Relaxed structures from a DFT study of these cases:
- Si on Ga's site with added H near the interface of amorphous Al2O3 on amorphous InGaZnO4
- Si on Ga's site near the interface of amorphous Al2O3 on amorphous InGaZnO4

They can include metastable forms and reference structures, such as a clean host or a free molecule. Learned potentials proposed many of the starting structures, and made any amorphous part.

A periodic cell (Al52Ga19HIn20O158SiZn20, charge +2), relaxed in r2SCAN:
271
Lattice="11 0 0 0 11 0 0 0 25.6374" pbc="T T T"
O 7.58 9.499 0.224
O 0.288 9.936 0.238
Ga 8.318 3.768 0.305
In 2.592 3.966 0.497
Zn 6.974 0.274 0.709
Zn 3.56 0.567 0.682
O 5.715 7.202 0.656
In 9.421 9.119 1.033
Ga 5.708 5.315 1.061
O 8.988 5.341 1.097
In 3.593 7.533 1.078
O 1.41 7.745 1.144
O 5.857 3.251 1.168
In 10.965 6.165 1.16
O 3.854 5.4 1.341
O 9.1 2.677 1.606
Zn 0.004 2.919 1.634
O 3.331 9.872 1.642
O 0.421 0.992 1.745
O 3.103 2.219 1.669
Zn 1.457 9.673 1.841
O 0.941 4.498 2.182
O 5.823 0.324 2.384
O 8.766 10.656 2.435
O 9.635 7.582 2.519
Ga 5.765 2.16 2.572
O 6.397 5.585 2.856
Zn 8.452 5.855 2.934
Ga 10.338 0.353 3.067
O 4.288 7.748 3.087
Ga 2.832 2.059 3.46
Zn 8.835 2.933 3.484
O 0.371 9.775 3.487
In 4.243 9.934 3.528
O 1.018 6.741 3.707
O 7.134 2.172 3.828
O 4.582 2.748 3.902
Zn 4.953 4.755 3.924
Ga 1.317 4.908 3.973
Ga 10.716 8.022 3.955
In 7.339 10.974 4.1
Zn 2.84 7.158 4.217
In 6.027 7.368 4.249
O 2.917 0.441 4.302
O 9.378 4.582 4.264
O 1.623 3.056 4.372
O 10.095 1.519 4.484
O 5.996 9.435 4.506
O 3.187 5.241 4.575
O 7.929 6.941 4.938
Zn 1.536 10.225 5.03
O 2.886 8.86 5.107
O 8.746 10.119 5.427
Ga 5.744 2.511 5.476
O 6.16 4.332 5.526
Zn 0.103 3.01 5.63
O 10.647 8.184 5.76
O 6.603 0.98 5.939
O 0.837 4.957 5.932
In 8.264 5.049 5.929
O 5.057 6.872 6.09
In 9.747 0.589 6.445
In 2.794 4.129 6.39
In 8.632 8.295 6.5
O 4.189 2.455 6.609
Zn 0.255 6.594 6.733
O 0.794 10.797 6.74
Zn 2.808 0.995 6.93
In 3.838 8.319 6.869
O 1.536 2.56 7.145
O 9.745 2.67 7.07
O 4.139 10.453 7.221
Zn 5.624 5.4 7.286
O 9.339 6.392 7.352
In 6.338 10.877 7.622
O 1.694 7.716 7.675
O 7.449 4.414 7.772
O 7.051 8.888 7.752
Ga 0.816 9.354 7.905
O 8.409 0.489 8.105
O 3.969 4.592 8.113
In 8.088 2.608 8.548
Ga 4.37 2.753 8.587
O 10.094 9.16 8.606
O 6.046 1.946 8.707
In 0.232 3.065 8.691
O 4.167 8.373 8.938
Zn 8.452 5.609 8.956
O 3.31 1.194 9.055
Ga 3.847 10.267 9.104
O 5.959 6.127 9.165
O 1.946 9.811 9.394
In 6.248 8.169 9.537
O 10.924 1.212 9.595
Zn 2.221 7.641 9.649
O 9.598 4.088 9.697
O 5.653 10.38 9.782
In 9.371 10.937 9.894
Zn 1.663 0.632 10.059
O 1.511 4.047 10.061
Ga 9.883 7.989 10.06
Ga 4.659 5.339 10.184
O 8.24 7.131 10.2
O 0.333 6.932 10.312
O 4.368 3.507 10.435
Zn 6.067 1.223 10.534
O 8.05 1.532 10.516
O 3.431 6.675 10.805
Ga 2.692 3.199 11.221
In 0.031 5.088 11.198
O 9.712 9.412 11.27
O 2.159 1.506 11.683
O 5.462 5.989 11.902
Zn 7.514 6.258 11.921
O 3.424 9.054 11.919
In 9.039 2.573 11.958
Si 4.329 7.447 12.01
O 5.767 8.395 11.979
O 5.239 1.134 12.233
O 10.857 3.382 12.324
O 8.259 4.559 12.403
Zn 4.985 10.258 12.411
O 2.898 4.282 12.71
O 10.108 0.864 12.844
H 2.125 4.833 12.948
Ga 0.925 1.234 13.019
O 8.278 7.752 13.143
Ga 9.772 8.962 13.057
O 0.547 8.212 13.317
Ga 2.2 9.123 13.287
O 0.514 5.492 13.388
Zn 4.504 5.04 13.479
O 3.741 7.09 13.468
Ga 5.92 2.009 13.665
O 7.803 2.133 13.739
Ga 6.701 8.383 13.82
O 5.929 3.822 13.906
O 1.584 10.743 13.897
Al 0.06 3.917 14.111
Al 7.773 4.077 14.055
O 6.247 10.139 14.061
O 1.045 2.465 14.32
Al 0.622 6.843 14.473
O 9.508 9.839 14.617
In 9.34 0.964 14.863
O 9.424 3.755 14.856
O 7.479 5.569 15.042
O 3.095 9.095 14.972
Al 3.723 7.426 15.313
O 5.8 7.583 15.282
O 5.347 1.431 15.355
O 4.21 5.637 15.471
O 2.024 6.648 15.463
O 10.244 7.126 15.516
Al 2.026 10.365 15.671
Al 6.187 10.896 15.668
O 3.113 3.36 15.831
Al 5.89 5.678 15.937
O 0.691 4.247 15.97
Al 9.915 8.863 16.047
Al 1.456 2.479 16.069
Al 2.497 5.005 16.069
Al 8.692 6.42 16.057
O 7.829 0.258 16.225
O 2.289 0.954 16.29
Al 4.632 2.727 16.428
O 8.276 8.169 16.391
O 0.524 9.589 16.353
O 10.572 1.835 16.452
Al 9.822 3.512 16.682
O 5.824 4.037 16.782
O 5.553 9.707 16.794
Al 6.602 8.211 16.965
O 8.94 5.082 17.201
O 8.122 2.729 17.255
O 3.925 7.63 17.264
O 6.678 6.38 17.42
O 2.764 10.1 17.619
Al 7.329 4.226 17.68
Al 7.921 1.081 17.799
O 2.497 5.208 17.826
O 4.325 1.893 17.93
Al 4.224 9.255 17.863
O 1.569 2.564 18.03
Al 2.661 1.017 18.138
Al 1.013 9.543 18.083
Al 2.764 6.841 18.373
O 10.353 3.477 18.493
Al 10.924 1.753 18.649
O 1.402 7.907 18.562
O 10.228 9.06 18.566
O 6.501 0.49 18.655
O 9.369 0.758 18.744
Al 1.181 4.276 18.669
O 6.804 8.495 18.731
O 0.933 0.182 18.805
O 0.138 5.713 18.9
Al 9.487 5.013 19.247
Al 7.242 6.77 19.176
O 8.975 6.8 19.344
Al 10.725 7.405 19.294
O 7.514 4.689 19.365
Al 5.133 1.474 19.487
O 4.578 9.299 19.634
Al 9.502 10.256 19.67
Al 6.408 9.942 19.822
O 3.361 0.833 19.877
O 3.501 6.701 19.963
O 0.492 1.898 20.432
O 1.918 4.219 20.351
O 5.985 6.361 20.358
O 6.004 2.771 20.459
O 8.019 10.175 20.535
Al 1.015 0.179 20.714
Al 6.176 4.594 20.807
Al 4.881 7.731 20.769
O 2.086 9.728 20.839
O 5.583 0.319 20.892
O 9.81 4.678 20.967
O 0.134 7.452 21.018
Al 3.781 10.425 20.97
Al 2.981 5.45 21.087
O 10.484 10.353 21.08
Al 1.325 2.976 21.489
O 6.239 8.755 21.463
O 4.413 4.554 21.65
Al 6.619 1.636 21.832
Al 0.091 5.764 21.842
Al 1.683 8.161 21.786
O 3.644 8.256 22.008
O 1.863 6.274 22.173
Al 7.615 9.608 22.162
O 8.281 2.333 22.258
O 7.211 4.847 22.312
Al 8.885 4.178 22.404
O 1.03 0.469 22.526
O 2.726 2.44 22.498
O 0.491 3.975 22.65
O 3.888 10.919 22.775
Al 4.167 3.355 22.93
Al 10.635 10.245 22.874
O 7.007 0.097 23.023
O 9.093 9.08 23.003
O 5.629 2.378 23.14
O 9.816 5.931 23.111
Al 2.494 0.847 23.313
O 0.795 8.862 23.28
O 5.048 6.449 23.592
Al 4.169 7.92 23.642
Al 6.602 5.769 23.707
Al 9.307 7.46 23.771
Al 5.369 10.839 23.765
Al 8.723 1.722 23.881
O 10.027 0.543 24.187
O 9.338 3.542 24.207
O 7.603 7.175 24.196
Al 0.123 3.956 24.338
O 5.383 9.13 24.255
O 4.08 3.482 24.695
O 2.854 8.069 24.776
O 2.163 0.547 24.975
Al 5.734 2.647 25.028
Al 1.067 8.412 25.019
O 6.718 4.623 25.097
O 7.523 1.964 25.191
O 1.019 5.174 25.219
O 10.292 7.678 25.236
Al 6.58 8.232 25.204
O 5.218 0.817 25.257
O 0.614 2.601 25.354
Al 0.459 0.768 25.503

A periodic cell (Al52Ga19HIn20O158SiZn20, charge +2), relaxed in r2SCAN:
271
Lattice="11 0 0 0 11 0 0 0 25.6374" pbc="T T T"
O 7.571 9.489 0.209
O 0.267 9.913 0.215
Ga 8.304 3.76 0.306
In 2.575 3.955 0.505
O 5.687 7.188 0.628
Zn 6.973 0.265 0.707
Zn 3.541 0.558 0.673
In 9.407 9.096 1.03
Ga 5.691 5.307 1.061
O 8.973 5.335 1.086
In 3.572 7.525 1.076
O 1.39 7.731 1.134
O 5.837 3.24 1.163
In 10.957 6.142 1.168
O 3.837 5.392 1.336
O 9.09 2.667 1.598
Zn 10.996 2.891 1.629
O 3.323 9.85 1.618
O 0.401 0.962 1.725
O 3.081 2.204 1.662
Zn 1.445 9.67 1.821
O 0.941 4.467 2.176
O 5.816 0.308 2.371
O 8.755 10.637 2.416
O 9.632 7.564 2.511
Ga 5.767 2.145 2.566
O 6.389 5.581 2.843
Zn 8.441 5.837 2.932
Ga 10.328 0.326 3.06
O 4.298 7.73 3.076
Ga 2.83 2.049 3.459
Zn 8.853 2.912 3.489
O 0.371 9.757 3.475
In 4.238 9.918 3.506
O 1.019 6.708 3.679
O 7.142 2.154 3.808
O 4.582 2.728 3.895
Zn 4.953 4.743 3.923
Ga 10.729 8 3.936
Ga 1.314 4.878 3.98
In 7.34 10.959 4.093
O 9.389 4.578 4.24
Zn 2.842 7.128 4.192
O 2.91 0.42 4.27
In 6.03 7.356 4.26
O 1.611 3.03 4.375
O 10.096 1.499 4.464
O 5.988 9.428 4.499
O 3.188 5.218 4.58
O 7.935 6.913 4.936
Zn 1.532 10.224 5.028
O 2.87 8.844 5.06
O 8.756 10.1 5.406
Ga 5.75 2.512 5.469
O 6.173 4.326 5.495
Zn 0.148 2.979 5.679
O 10.66 8.158 5.739
O 6.636 0.994 5.933
O 0.859 4.953 5.937
In 8.305 5.021 5.929
O 5.054 6.864 6.096
In 9.745 0.58 6.428
In 2.808 4.151 6.438
In 8.666 8.261 6.476
O 4.207 2.475 6.619
Zn 0.28 6.591 6.74
O 0.789 10.791 6.738
In 3.825 8.336 6.822
Zn 2.809 1.025 6.958
O 9.768 2.653 7.049
O 1.549 2.579 7.198
O 4.123 10.47 7.178
Zn 5.668 5.389 7.272
O 9.38 6.356 7.372
O 1.711 7.738 7.647
In 6.372 10.879 7.598
O 7.453 4.413 7.741
O 7.067 8.871 7.66
Ga 0.829 9.369 7.928
O 8.451 0.447 8.113
O 4.021 4.604 8.144
In 8.091 2.566 8.521
Ga 4.429 2.757 8.599
O 6.083 1.925 8.716
O 10.148 9.102 8.682
In 0.223 3.082 8.775
O 4.178 8.375 8.888
Zn 8.502 5.536 8.989
O 3.354 1.211 9.071
Ga 3.882 10.29 9.064
O 6.021 6.115 9.179
In 6.26 8.158 9.407
O 1.996 9.832 9.388
Zn 2.286 7.691 9.607
O 10.951 1.201 9.65
O 9.413 3.83 9.681
O 5.702 10.383 9.661
In 9.4 10.907 9.932
O 1.612 4.015 10.025
Zn 1.703 0.646 10.072
Ga 10.013 7.912 10.147
Ga 4.699 5.34 10.175
O 8.35 7.077 10.234
O 4.491 3.503 10.449
O 0.547 6.975 10.445
Zn 6.124 1.145 10.562
O 8.072 1.431 10.594
O 3.466 6.687 10.79
Ga 2.809 3.16 11.224
O 9.823 9.386 11.316
In 0.933 5.293 11.646
O 2.211 1.497 11.706
In 9.17 2.766 11.731
O 5.801 8.506 11.676
O 5.5 6.081 11.934
Zn 7.593 6.212 11.921
Si 4.362 7.434 12.003
O 3.514 9.056 11.971
H 6.669 8.26 12.08
O 5.247 1.088 12.264
O 10.946 3.542 12.331
O 8.17 4.508 12.418
O 2.729 4.441 12.528
Zn 5.012 10.241 12.628
O 10.109 0.961 12.832
Ga 0.93 1.291 13.007
O 8.159 7.9 13.073
Ga 9.817 9.03 13.102
Ga 2.221 9.098 13.298
Zn 4.314 4.99 13.429
O 3.742 7.119 13.465
O 0.539 8.245 13.47
Ga 5.891 2.054 13.659
O 7.741 2.158 13.738
O 0.248 5.63 13.658
O 1.609 10.757 13.842
O 5.841 3.877 13.961
Al 0.026 3.944 14.139
Al 7.756 4.032 14.061
O 6.272 10.07 14.183
O 1.001 2.474 14.358
Ga 7.16 8.487 14.476
Al 0.522 6.944 14.727
O 9.403 9.841 14.682
In 9.286 1.063 14.813
O 9.399 3.656 14.894
O 7.512 5.572 15.039
O 3.114 9.119 14.989
Al 3.734 7.433 15.31
O 5.306 1.44 15.351
O 5.735 7.533 15.36
O 4.158 5.634 15.466
O 2.01 6.71 15.575
Al 2.019 10.411 15.603
Al 6.153 10.938 15.742
O 3.083 3.369 15.834
Al 5.869 5.612 15.844
O 10.148 7.232 15.806
O 0.667 4.24 16.049
Al 1.434 2.481 16.088
Al 2.474 5.017 16.082
O 7.816 0.28 16.244
Al 8.579 6.428 16.217
O 8.023 8.268 16.23
O 2.303 0.966 16.282
Al 9.847 8.991 16.253
O 0.534 9.646 16.296
Al 4.6 2.733 16.421
O 10.564 1.808 16.508
Al 9.816 3.485 16.709
O 5.8 4.034 16.782
O 5.502 9.728 16.842
Al 6.373 8.128 17.045
O 8.937 5.035 17.24
O 8.092 2.726 17.302
O 3.988 7.641 17.333
O 6.767 6.325 17.385
O 2.745 10.127 17.635
Al 7.294 4.22 17.699
Al 7.9 1.08 17.822
O 2.512 5.203 17.845
O 4.326 1.896 17.929
Al 4.181 9.292 17.913
O 1.571 2.544 18.046
Al 1.028 9.568 18.011
Al 2.664 1.027 18.134
O 10.114 9.065 18.336
Al 2.749 6.845 18.373
O 10.35 3.456 18.518
O 1.366 7.929 18.51
Al 10.904 1.732 18.632
O 6.481 0.466 18.662
Al 1.176 4.259 18.652
O 0.884 0.151 18.8
O 9.341 0.75 18.761
O 6.749 8.432 18.754
O 0.135 5.701 18.855
Al 9.487 4.994 19.216
Al 7.229 6.718 19.209
Al 10.722 7.382 19.221
O 8.972 6.809 19.266
O 7.485 4.71 19.381
Al 5.123 1.467 19.49
Al 9.48 10.225 19.621
O 4.557 9.302 19.663
Al 6.381 9.919 19.836
O 3.353 0.829 19.869
O 3.45 6.713 19.979
O 1.881 4.21 20.348
O 0.471 1.866 20.426
O 5.939 6.342 20.364
O 5.993 2.765 20.453
O 8.011 10.114 20.51
Al 0.988 0.149 20.697
Al 6.139 4.579 20.827
Al 4.851 7.721 20.79
O 2.08 9.719 20.826
O 5.574 0.314 20.896
O 9.779 4.698 20.942
O 0.126 7.451 20.947
O 10.477 10.273 21.026
Al 3.763 10.43 20.978
Al 2.943 5.438 21.087
Al 1.286 2.962 21.479
O 6.217 8.742 21.468
O 4.372 4.531 21.645
Al 6.605 1.632 21.836
Al 0.058 5.769 21.815
Al 1.667 8.151 21.769
O 3.615 8.247 22.018
O 8.268 2.328 22.25
O 1.819 6.266 22.164
Al 7.596 9.594 22.158
O 7.191 4.838 22.311
Al 8.876 4.183 22.397
O 0.996 0.429 22.507
O 2.682 2.425 22.497
O 0.435 3.959 22.631
O 3.866 10.918 22.771
Al 4.13 3.334 22.931
Al 10.609 10.211 22.85
O 6.99 0.085 23.011
O 9.073 9.064 22.989
O 5.604 2.372 23.131
O 9.785 5.936 23.079
Al 2.455 0.826 23.304
O 0.765 8.828 23.259
O 5.027 6.437 23.555
Al 4.149 7.907 23.646
Al 6.58 5.759 23.708
Al 9.283 7.45 23.771
Al 5.35 10.833 23.762
Al 8.713 1.721 23.876
O 10.004 0.525 24.164
O 9.317 3.542 24.201
O 7.579 7.168 24.188
O 5.362 9.122 24.247
Al 0.106 3.935 24.331
O 4.055 3.468 24.691
O 2.83 8.05 24.769
O 2.139 0.524 24.964
Al 5.715 2.64 25.026
Al 1.043 8.387 25.007
O 6.696 4.612 25.093
O 5.202 0.81 25.25
O 7.507 1.955 25.181
O 1 5.153 25.21
O 10.273 7.654 25.228
Al 6.562 8.229 25.199
O 0.587 2.574 25.336
Al 0.432 0.744 25.49

A periodic cell (Al52Ga19HIn20O158SiZn20, charge +2), relaxed in r2SCAN:
271
Lattice="11 0 0 0 11 0 0 0 25.6374" pbc="T T T"
O 7.57 9.479 0.211
O 0.266 9.902 0.225
Ga 8.3 3.742 0.303
In 2.574 3.939 0.504
O 5.694 7.181 0.642
Zn 6.955 0.251 0.691
Zn 3.54 0.534 0.668
In 9.403 9.079 1.037
Ga 5.691 5.296 1.064
O 8.977 5.312 1.091
In 3.575 7.51 1.072
O 1.389 7.712 1.132
O 5.839 3.221 1.169
In 10.953 6.13 1.164
O 3.838 5.378 1.334
O 9.077 2.644 1.601
Zn 10.98 2.878 1.619
O 3.32 9.83 1.621
O 0.402 0.953 1.73
O 3.08 2.184 1.658
Zn 1.443 9.639 1.829
O 0.931 4.446 2.178
O 5.817 0.282 2.369
O 8.762 10.606 2.442
O 9.619 7.541 2.523
Ga 5.771 2.117 2.567
O 6.393 5.558 2.852
Zn 8.444 5.807 2.938
Ga 10.337 0.306 3.063
O 4.298 7.705 3.078
Ga 2.829 2.016 3.45
Zn 8.838 2.881 3.49
O 0.365 9.728 3.481
In 4.242 9.888 3.508
O 1.008 6.696 3.685
O 7.136 2.114 3.825
O 4.579 2.695 3.897
Zn 4.959 4.709 3.929
Ga 1.299 4.863 3.97
Ga 10.707 7.977 3.957
In 7.346 10.919 4.107
O 9.387 4.542 4.243
Zn 2.837 7.109 4.189
O 2.905 0.388 4.266
In 6.037 7.325 4.266
O 1.635 3.01 4.393
O 10.096 1.466 4.477
O 5.991 9.392 4.498
O 3.185 5.196 4.564
O 7.932 6.879 4.98
Zn 1.534 10.183 5.023
O 2.878 8.814 5.073
Ga 5.746 2.458 5.469
O 6.171 4.272 5.504
O 8.733 10.059 5.459
Zn 0.113 2.949 5.653
O 10.648 8.129 5.763
O 6.595 0.924 5.938
O 0.834 4.915 5.916
In 8.332 4.983 5.952
O 5.052 6.832 6.098
In 2.776 4.062 6.359
In 9.745 0.545 6.451
In 8.655 8.222 6.548
O 4.173 2.412 6.611
Zn 0.277 6.549 6.747
O 0.8 10.751 6.74
In 3.817 8.29 6.845
Zn 2.757 0.943 6.962
O 9.732 2.638 7.033
O 1.519 2.541 7.195
Zn 5.713 5.379 7.242
O 4.116 10.41 7.21
O 9.391 6.306 7.401
O 1.709 7.673 7.648
In 6.369 10.8 7.612
O 7.44 4.405 7.759
O 7.04 8.789 7.753
Ga 0.81 9.298 7.908
O 8.437 0.411 8.122
O 3.999 4.567 8.074
In 8.082 2.543 8.527
Ga 4.399 2.646 8.555
O 6.073 1.884 8.684
O 10.127 9.054 8.666
In 0.203 3.092 8.759
O 4.124 8.31 8.925
Zn 8.476 5.518 9.035
O 3.309 1.148 9.062
Ga 3.86 10.233 9.103
O 5.978 6.06 9.248
O 1.955 9.786 9.372
In 6.22 8.118 9.544
O 10.913 1.198 9.6
Zn 2.298 7.662 9.641
O 9.413 3.817 9.675
O 5.678 10.365 9.681
Ga 4.471 5.229 9.83
Zn 1.635 0.606 10.014
O 1.618 4.016 10.013
In 9.381 10.891 9.951
Ga 10.012 7.893 10.162
O 8.36 7.043 10.276
O 4.427 3.44 10.373
O 0.578 6.974 10.45
Zn 6.126 1.149 10.538
O 8.071 1.444 10.576
O 3.534 6.529 10.831
Ga 2.779 3.114 11.209
O 9.837 9.379 11.314
O 5.521 8.366 11.588
O 2.175 1.443 11.686
In 9.163 2.772 11.742
In 0.947 5.289 11.65
Si 4.532 7.136 12.039
O 3.296 9.997 11.96
H 3.025 10.946 11.98
Zn 7.639 6.29 12.057
O 5.328 1.041 12.254
O 10.949 3.552 12.328
O 8.155 4.503 12.422
O 5.568 5.958 12.397
O 2.733 4.367 12.543
Zn 5.241 10.113 12.491
O 10.104 0.958 12.787
Ga 0.903 1.284 13.029
Ga 9.89 9.037 13.116
O 8.367 7.815 13.185
O 3.548 7.568 13.262
Ga 2.305 9.163 13.331
Zn 4.351 4.688 13.45
O 0.607 8.278 13.443
O 0.283 5.65 13.641
Ga 5.986 1.929 13.676
O 7.825 2.122 13.742
O 1.512 10.779 13.926
O 5.891 3.727 14.041
Al 0.034 3.971 14.142
Al 7.761 4.011 14.066
O 6.363 10.061 14.153
O 0.997 2.492 14.353
Ga 7.184 8.443 14.397
Al 0.554 6.985 14.686
O 9.469 9.866 14.692
In 9.336 1.029 14.816
O 9.408 3.717 14.899
O 7.495 5.576 15.02
O 3.139 9.213 15.063
O 4.157 5.693 15.263
Al 3.731 7.513 15.265
O 5.732 7.564 15.317
O 5.334 1.389 15.37
O 2.04 6.759 15.537
Al 1.997 10.455 15.64
Al 6.199 10.899 15.732
O 3.118 3.404 15.793
Al 5.848 5.66 15.802
O 10.193 7.248 15.787
O 0.706 4.278 16.015
Al 2.486 5.053 16.028
Al 1.448 2.521 16.081
Al 8.624 6.432 16.138
O 8.045 8.249 16.202
O 7.848 0.272 16.257
O 2.314 1.011 16.302
Al 9.863 8.998 16.256
O 0.538 9.667 16.34
Al 4.624 2.731 16.39
O 10.559 1.84 16.498
Al 9.774 3.496 16.707
O 5.755 4.092 16.759
O 5.526 9.72 16.835
Al 6.409 8.137 17.025
O 8.927 5.073 17.223
O 8.052 2.766 17.28
O 3.982 7.649 17.3
O 6.722 6.337 17.378
Al 7.261 4.285 17.667
O 2.755 10.166 17.673
Al 7.895 1.113 17.814
O 2.521 5.231 17.799
O 4.333 1.938 17.924
Al 4.187 9.3 17.886
O 1.569 2.58 18.041
Al 1.04 9.59 18.043
Al 2.676 1.065 18.139
Al 2.752 6.865 18.354
O 10.114 9.077 18.357
O 10.336 3.48 18.499
O 1.372 7.945 18.52
Al 10.904 1.762 18.636
Al 1.184 4.294 18.626
O 6.479 0.488 18.653
O 6.764 8.449 18.742
O 0.875 0.18 18.811
O 9.335 0.787 18.761
O 0.133 5.722 18.844
Al 9.48 5.013 19.207
Al 7.226 6.735 19.199
Al 10.715 7.402 19.223
O 8.969 6.819 19.281
O 7.476 4.731 19.363
Al 5.131 1.494 19.48
O 4.561 9.317 19.647
Al 9.478 10.255 19.616
Al 6.384 9.937 19.819
O 3.358 0.87 19.87
O 3.457 6.723 19.958
O 1.887 4.233 20.329
O 0.467 1.892 20.43
O 5.943 6.362 20.367
O 5.999 2.782 20.454
O 8.009 10.137 20.504
Al 0.981 0.172 20.702
Al 6.143 4.596 20.819
Al 4.85 7.741 20.773
O 2.085 9.741 20.825
O 5.574 0.331 20.887
O 9.781 4.704 20.933
O 0.126 7.464 20.948
O 10.472 10.29 21.027
Al 3.768 10.461 20.958
Al 2.95 5.457 21.076
Al 1.296 2.988 21.467
O 6.212 8.761 21.461
O 4.374 4.546 21.643
Al 6.605 1.643 21.831
Al 0.058 5.78 21.808
Al 1.67 8.163 21.763
O 3.613 8.236 22.013
Al 7.597 9.604 22.147
O 8.27 2.33 22.246
O 1.82 6.274 22.156
O 7.193 4.842 22.309
Al 8.88 4.186 22.39
O 0.991 0.438 22.511
O 2.683 2.436 22.492
O 0.439 3.97 22.628
Al 10.607 10.214 22.848
O 3.866 10.924 22.761
Al 4.132 3.345 22.926
O 6.989 0.09 23.008
O 9.069 9.065 22.984
O 5.605 2.38 23.13
O 9.785 5.939 23.074
Al 2.455 0.834 23.299
O 0.766 8.834 23.259
O 5.026 6.431 23.582
Al 4.145 7.901 23.642
Al 6.581 5.753 23.712
Al 9.279 7.451 23.766
Al 5.349 10.826 23.751
Al 8.711 1.716 23.869
O 10.001 0.518 24.168
O 9.319 3.538 24.2
O 7.58 7.161 24.191
O 5.359 9.117 24.246
Al 0.108 3.927 24.327
O 4.053 3.461 24.691
O 2.828 8.046 24.769
O 2.139 0.516 24.959
Al 5.713 2.634 25.024
Al 1.041 8.382 25.005
O 6.694 4.603 25.098
O 5.199 0.801 25.243
O 7.505 1.949 25.176
O 1.001 5.141 25.214
O 10.27 7.648 25.227
Al 6.557 8.219 25.198
O 0.585 2.564 25.335
Al 0.433 0.732 25.49
